Relaxed structures from a DFT study of Ti(OiPr)4 adsorbed on a free sheet of graphene

They can include metastable forms and reference structures, such as a clean host or a free molecule. Learned potentials proposed many of the starting structures, and made any amorphous part.

A slab (C68H28O4Ti), relaxed in r2SCAN+rVV10 with the first atom held:
101
Lattice="12.9892 0 0 -6.4946 11.2489 0 0 0 24" pbc="T T F"
C 0 -0.001 5
C 6.495 0.001 5.046
C 11.596 0.268 5.002
C 2.319 0.804 5.03
C 8.815 0.804 5.02
C 0.925 1.072 5.014
C 7.421 1.073 5.038
C 4.639 1.608 5.049
C 11.134 1.607 5.017
C 3.245 1.876 5.041
C 9.741 1.876 5.028
C 0.464 2.411 5.027
C 6.959 2.412 5.048
C -0.93 2.679 5.029
C 5.565 2.68 5.049
C 2.784 3.215 5.038
C 9.278 3.215 5.047
C 1.39 3.483 5.037
C -1.392 4.018 5.048
C 5.103 4.019 5.04
C 3.709 4.287 5.033
C 0.928 4.822 5.042
C 6.029 5.092 5.04
C 3.248 5.626 5.022
C 1.854 5.894 5.032
C 5.567 6.43 5.026
C 4.174 6.698 5.016
C 1.392 7.233 5.037
C 7.885 7.233 5.049
C 6.492 7.501 5.03
C 3.712 8.036 5.015
C 2.319 8.304 5.025
C 6.031 8.839 5.013
C 4.638 9.107 5.008
C -4.64 9.643 5.034
C 1.857 9.643 5.022
C 0.464 9.911 5.041
C 6.956 9.91 5.01
C 4.176 10.445 5.003
C -3.713 10.714 5.04
C 2.783 10.714 5.009
C 5.101 0.269 5.053
C 7.885 3.484 5.051
C 10.204 4.287 5.055
C 7.422 4.822 5.052
C -0.466 5.09 5.053
C -3.248 5.626 5.063
C 8.348 5.894 5.057
C -0.928 6.429 5.06
C -2.321 6.697 5.065
C -0.001 7.501 5.053
C -2.784 8.036 5.063
C -4.178 8.304 5.052
C -0.463 8.839 5.055
C -1.857 9.108 5.061
C -2.32 10.446 5.055
H 4.575 5.464 7.487
H -5.221 11.117 7.511
H 1.851 11.091 7.496
H 12.135 1.188 7.661
H 2.422 6.726 7.708
H 0.869 8.83 7.85
O 3.282 9.814 8.147
O 4.937 7.333 8.171
O 6.263 9.93 8.151
C 4.361 6.062 8.384
C 2.089 10.521 8.404
C -5.877 11.032 8.388
C -0.196 1.06 8.522
C 2.854 6.179 8.546
H 0.459 1.933 8.591
H 2.389 5.191 8.593
Ti 4.802 9.046 8.747
C 0.958 9.541 8.672
H 0.008 10.069 8.777
H 9.593 0.949 9.311
H 12.178 1.017 9.426
H 6.101 5.342 9.437
C 8.787 0.253 9.548
H 2.615 6.719 9.468
H -4.47 9.832 9.499
C 5.02 5.394 9.579
H 1.152 8.984 9.592
C -5.018 10.768 9.613
H 7.876 0.828 9.728
H 4.635 4.381 9.715
H 2.194 0.329 9.763
H 4.817 5.969 10.485
O 4.751 9.09 10.528
H -5.65 10.696 10.502
H 2.553 10.964 10.463
H 2.522 8.877 11.914
C 4.671 9.097 11.931
H 3.412 7.354 12.069
H 5.958 7.392 12.203
H 6.813 8.94 12.165
H 4.638 10.148 12.252
C 3.392 8.403 12.371
C 5.911 8.438 12.514
H 3.283 8.449 13.456
H 5.888 8.476 13.604

A slab (C68H28O4Ti), relaxed in r2SCAN+rVV10 with the first atom held:
101
Lattice="12.9892 0 0 -6.4946 11.2489 0 0 0 24" pbc="T T F"
C 0 -0.001 5
C 6.496 0 5.041
C 5.102 0.268 5.039
C 11.596 0.268 4.998
C 2.32 0.803 5.019
C 8.814 0.804 5.021
C 0.926 1.071 5.008
C 7.421 1.073 5.032
C 4.641 1.607 5.029
C 11.133 1.606 4.991
C 3.247 1.875 5.023
C 9.74 1.875 5.001
C 0.464 2.41 5.006
C 6.959 2.411 5.023
C -0.929 2.678 4.993
C 5.567 2.679 5.019
C 2.784 3.214 5.016
C 9.278 3.213 5.002
C 1.391 3.482 5.015
C 7.885 3.481 5.011
C -1.392 4.017 5.004
C 5.104 4.017 5.005
C 3.711 4.286 5.007
C 10.203 4.284 5.005
C 0.928 4.82 5.021
C 7.423 4.819 5.007
C -0.466 5.088 5.021
C 6.03 5.088 5.002
C -3.248 5.623 5.014
C 3.248 5.624 5.01
C 1.854 5.892 5.024
C 8.348 5.891 5.003
C -0.928 6.427 5.032
C 5.567 6.426 4.992
C -2.322 6.695 5.025
C 4.174 6.696 5.002
C 1.392 7.231 5.032
C 7.886 7.23 4.987
C -0.002 7.499 5.039
C 6.493 7.499 4.982
C -2.783 8.034 5.022
C 3.712 8.034 5.011
C -4.177 8.303 4.999
C 2.318 8.303 5.027
C -0.463 8.838 5.043
C 6.031 8.838 4.986
C -1.857 9.107 5.036
C 4.638 9.106 5.001
C -4.639 9.641 5.003
C 1.856 9.642 5.033
C 0.463 9.91 5.043
C 6.957 9.909 4.994
C -2.319 10.445 5.035
C 4.175 10.445 5.007
C -3.712 10.713 5.021
C 2.782 10.714 5.022
H 10.862 2.683 7.391
H 4.365 3.187 7.516
H 8.764 7.303 7.508
H 4.563 5.664 7.694
H 6.296 7.638 7.752
H -1.991 5.133 7.854
H 7.197 9.129 8.079
O 9.114 3.327 8.174
O 6.215 3.678 8.169
C 10.498 3.09 8.342
C 4.822 3.643 8.404
C 7.004 8.113 8.432
C 8.294 7.314 8.499
H -0.679 4.235 8.641
C -1.76 4.393 8.624
H 3.197 5.056 8.644
C 4.286 5.058 8.558
O 8 5.979 8.841
Ti 7.752 4.215 8.97
H 10.189 1.128 9.178
H -3.438 8.915 9.21
C 10.716 2.049 9.427
H 6.545 8.17 9.423
H 4.913 1.764 9.459
H 11.78 1.824 9.536
H 4.706 5.526 9.453
H -2.8 7.296 9.536
C -3.709 7.897 9.498
C 4.511 2.768 9.607
H -2.066 4.796 9.595
H 3.432 2.693 9.758
H 10.335 2.416 10.383
H 4.963 3.187 10.508
H -4.153 7.926 10.495
O 7.701 3.838 10.733
H 6.916 6.293 11.451
H 9.406 5.706 11.62
C 7.75 4.396 12.03
H 5.708 5.102 11.965
H 9.883 4.103 12.209
C 6.706 5.494 12.166
C 9.153 4.906 12.319
H 7.511 3.585 12.731
H 6.714 5.914 13.174
H 9.223 5.298 13.336

A slab (C68H28O4Ti), relaxed in r2SCAN+rVV10 with the first atom held:
101
Lattice="12.9892 0 0 -6.4946 11.2489 0 0 0 24" pbc="T T F"
C 0 -0.001 5
C 11.596 0.268 5.003
C 2.318 0.802 5.034
C 8.813 0.803 5.032
C 0.925 1.071 5.013
C 7.42 1.072 5.046
C 11.133 1.606 5.008
C 3.244 1.874 5.049
C 9.739 1.875 5.024
C 0.463 2.41 5.017
C 6.957 2.41 5.049
C -0.93 2.679 5.011
C 2.782 3.213 5.049
C 9.277 3.214 5.029
C 1.389 3.482 5.037
C 7.884 3.482 5.038
C -1.393 4.017 5.022
C 10.203 4.286 5.023
C 0.927 4.821 5.039
C 7.422 4.821 5.031
C -0.467 5.09 5.032
C 6.028 5.089 5.039
C -3.248 5.625 5.019
C 3.247 5.624 5.041
C 1.853 5.893 5.041
C 8.347 5.894 5.018
C -0.929 6.428 5.033
C 5.566 6.428 5.029
C -2.322 6.697 5.023
C 4.173 6.696 5.026
C 1.391 7.232 5.035
C 7.886 7.232 5.015
C -0.003 7.5 5.039
C 6.493 7.5 5.022
C -2.785 8.036 5.025
C 3.71 8.035 5.016
C -4.178 8.304 5.016
C 2.317 8.304 5.023
C -0.465 8.839 5.043
C 6.031 8.839 5.018
C -1.859 9.107 5.041
C 4.637 9.107 5.015
C -4.641 9.642 5.02
C 1.855 9.642 5.028
C 0.461 9.91 5.043
C 6.957 9.91 5.01
C -2.321 10.445 5.047
C 4.175 10.445 5.012
C -3.715 10.713 5.035
C 2.781 10.714 5.023
C 6.493 0 5.051
C 5.1 0.268 5.055
C 4.638 1.607 5.057
C 5.564 2.679 5.055
C 5.102 4.017 5.051
C 3.708 4.285 5.05
H -0.598 1.44 7.416
H -3.642 6.994 7.442
H 4.498 7.519 7.593
H 7.047 6.038 7.733
H 3.51 9.781 7.809
H 1.836 1.652 7.871
H 2.245 8.546 7.945
O 6.61 10.933 8.125
O 8.089 8.404 8.163
C -0.178 1.05 8.352
C 8.771 7.179 8.358
C 3.137 8.958 8.423
C 7.775 6.046 8.547
H 8.286 5.08 8.564
C 4.205 7.891 8.585
C 1.105 1.8 8.667
H 0.912 2.871 8.768
H 2.871 6.236 8.95
Ti 6.871 9.405 9.062
H 10.866 0.633 9.193
O 5.35 8.459 9.188
C 11.766 1.197 9.446
C 3.73 6.717 9.423
H -2.56 8.129 9.36
H 2.857 9.353 9.403
H 4.525 5.978 9.53
H 7.233 6.17 9.489
C -3.248 7.298 9.522
H 1.532 1.431 9.604
H 11.492 2.246 9.58
H -2.667 6.379 9.633
H 12.159 0.819 10.393
H 3.434 7.06 10.417
H -3.793 7.48 10.451
O -5.544 9.75 10.729
H 5.68 8.243 12.015
C 7.332 9.63 12.131
H 5.201 9.934 12.198
H 2.215 0.01 12.454
H 0.508 0.483 12.476
H -4.936 8.864 12.452
C 5.931 9.182 12.51
C -5.278 10.955 12.771
H 5.851 9.046 13.59
H -5.289 10.872 13.859

A slab (C68H28O4Ti), relaxed in r2SCAN+rVV10 with the first atom held:
101
Lattice="12.9892 0 0 -6.4946 11.2489 0 0 0 24" pbc="T T F"
C 0 -0.001 5
C 5.102 0.267 4.974
C 11.596 0.267 4.987
C 2.32 0.802 5
C 8.816 0.801 4.958
C 0.927 1.071 5
C 7.422 1.07 4.951
C 4.64 1.605 4.979
C 11.134 1.605 4.984
C 3.246 1.874 4.994
C 9.741 1.873 4.971
C 0.465 2.409 4.999
C 6.959 2.409 4.954
C -0.929 2.677 4.995
C 5.566 2.677 4.968
C 2.784 3.213 4.997
C 9.279 3.212 4.971
C 1.391 3.481 5.001
C 7.885 3.48 4.963
C -1.391 4.016 4.995
C 5.103 4.016 4.982
C 3.71 4.285 4.993
C 10.204 4.284 4.987
C 0.928 4.82 4.997
C 7.423 4.819 4.98
C -0.465 5.088 4.995
C 6.029 5.088 4.987
C -3.247 5.623 4.991
C 3.248 5.624 4.994
C 1.854 5.892 4.99
C 8.349 5.891 4.991
C -0.927 6.427 4.986
C 5.567 6.427 4.995
C -2.321 6.695 4.99
C 4.174 6.696 4.992
C 1.393 7.231 4.973
C 7.887 7.23 4.998
C -0.001 7.498 4.97
C 6.493 7.499 4.998
C -2.783 8.034 4.99
C 3.712 8.035 4.984
C -4.176 8.302 4.998
C 2.318 8.303 4.966
C -0.463 8.838 4.962
C 6.031 8.838 4.997
C -1.856 9.106 4.979
C 4.637 9.107 4.989
C -4.639 9.641 5
C 1.857 9.642 4.952
C 0.464 9.909 4.952
C 6.957 9.909 4.998
C -2.319 10.444 4.984
C 4.175 10.445 4.979
C -3.712 10.713 4.997
C 2.783 10.712 4.961
C 0.001 11.247 4.958
H 8.158 2.071 7.338
H 0.747 8.682 7.353
H -0.316 1.282 7.481
H 6.34 10.045 7.72
H 6.155 3.477 7.807
H 8.516 4.493 7.813
H 2.889 7.538 7.862
O 10.916 0.522 8.138
O 2.071 10.027 8.083
C 7.986 2.467 8.347
C 1.263 8.885 8.299
C 12.288 0.777 8.377
H 5.933 1.805 8.352
H 9.878 3.496 8.351
C 6.499 2.723 8.519
C 8.824 3.721 8.523
C 2.141 7.693 8.642
C 6.531 10.71 8.563
H -5.38 10.876 8.637
H 1.542 6.784 8.734
Ti 9.448 0.021 9.07
H -0.371 10.048 9.093
O 8.398 1.484 9.289
H -1.082 2.633 9.417
C 0.217 9.169 9.364
H 6.296 3.079 9.531
H 8.708 4.112 9.536
H -0.46 8.319 9.48
H 6.189 10.218 9.477
C -0.53 1.704 9.57
H 2.659 7.869 9.589
H 0.524 1.949 9.721
H 0.701 9.359 10.327
H 12.083 1.221 10.476
O 3.393 10.636 10.685
C 3.369 10.647 12.098
H 8.847 1.3 12.181
H 4.046 8.601 12.204
H 2.286 8.794 12.28
H 1.282 11.147 12.27
H 4.333 11.056 12.433
C 8.742 0.295 12.591
C 3.24 9.219 12.6
H 8.749 0.355 13.681
H 3.282 9.191 13.69

The free adsorbate (C12H28O4Ti), relaxed in r2SCAN+rVV10:
45
C12H28O4Ti
Ti 0.408 0.055 -0.624
C -3.343 0.399 -0.73
C -2.311 1.352 -1.31
C -2.149 2.603 -0.463
O -1.07 0.69 -1.439
H -3.44 -0.489 -1.354
H -3.037 0.087 0.272
H -4.319 0.883 -0.659
H -2.622 1.642 -2.323
H -1.805 2.332 0.538
H -1.416 3.275 -0.909
H -3.099 3.135 -0.376
C 0.285 -3.999 -0.038
C 0.031 -2.998 -1.153
C -1.438 -2.912 -1.527
O 0.511 -1.735 -0.75
H 1.344 -4.02 0.222
H -0.286 -3.722 0.851
H -0.019 -5.001 -0.345
H 0.61 -3.298 -2.038
H -1.592 -2.162 -2.303
H -1.8 -3.875 -1.892
H -2.03 -2.628 -0.653
C 1.542 -0.89 2.618
C 0.375 0.067 2.441
C -0.956 -0.577 2.787
O 0.337 0.542 1.109
H 1.613 -1.225 3.655
H 1.406 -1.763 1.976
H 2.479 -0.403 2.345
H 0.527 0.945 3.084
H -1.127 -1.441 2.14
H -1.774 0.131 2.644
H -0.967 -0.915 3.825
C 3.563 1.918 -0.086
C 2.668 1.949 -1.314
C 1.762 3.171 -1.327
O 1.9 0.765 -1.372
H 4.21 2.797 -0.053
H 4.188 1.025 -0.094
H 2.949 1.904 0.818
H 3.296 1.961 -2.215
H 2.348 4.091 -1.364
H 1.1 3.144 -2.194
H 1.15 3.189 -0.421
